Relaxed crystal structures

Hg3GeO4 (P1), relaxed in r2SCANh:
{"group": "P1", "cell": {"a": 5.432, "b": 5.494, "c": 5.572, "alpha": 67.15, "beta": 94.52, "gamma": 81.38}, "sites": [["Hg", "1a", 0, 0, 0], ["Hg", "1a", 0.1793, 0.3636, 0.6498], ["Hg", "1a", 0.5921, 0.4671, 0.0866], ["Ge", "1a", 0.5839, 0.8351, 0.4623], ["O", "1a", 0.4587, 0.1803, 0.3584], ["O", "1a", 0.3363, 0.686, 0.4097], ["O", "1a", 0.724, 0.7312, 0.7906], ["O", "1a", 0.8144, 0.7494, 0.2921]]}

Tl3TaO4 (Imm2), relaxed in r2SCANh:
{"group": "Imm2", "cell": {"a": 6.176, "b": 8.396, "c": 6.614}, "sites": [["Tl", "2a", 0, 0, 0], ["Tl", "4d", 0, 0.2319, 0.459], ["Ta", "2b", 0, 0.5, 0.9508], ["O", "4c", 0.2442, 0, 0.3013], ["O", "4d", 0, 0.3199, 0.1088]]}

Tl3TaO4 (P63), relaxed in r2SCANh:
{"group": "P6_3", "cell": {"a": 9.273, "c": 5.364}, "sites": [["Tl", "6c", 0.3801, 0.2881, 0], ["Ta", "2b", "1/3", "2/3", 0.0017], ["O", "2b", "1/3", "2/3", 0.3501], ["O", "6c", 0.4651, 0.5833, 0.8886]]}

Tl3NbO4 (Imm2), relaxed in r2SCANh:
{"group": "Imm2", "cell": {"a": 6.17, "b": 8.396, "c": 6.599}, "sites": [["Tl", "2a", 0, 0, 0], ["Tl", "4d", 0, 0.2313, 0.46], ["Nb", "2b", 0, 0.5, 0.951], ["O", "4c", 0.2437, 0, 0.3018], ["O", "4d", 0, 0.3201, 0.1085]]}

Tl3NbO4 (P63), relaxed in r2SCANh:
{"group": "P6_3", "cell": {"a": 9.214, "c": 5.376}, "sites": [["Tl", "6c", 0.3792, 0.2858, 0], ["Nb", "2b", "1/3", "2/3", 0.0018], ["O", "2b", "1/3", "2/3", 0.3499], ["O", "6c", 0.466, 0.5836, 0.8888]]}

Tl3TaO4 (P63/m), relaxed in r2SCANh:
{"group": "P6_3/m", "cell": {"a": 10.717, "c": 3.959}, "sites": [["Tl", "6h", 0.3726, 0.0462, 0.25], ["Ta", "2c", "1/3", "2/3", 0.25], ["O", "2d", "2/3", "1/3", 0.25], ["O", "6h", 0.1314, 0.5887, 0.25]]}
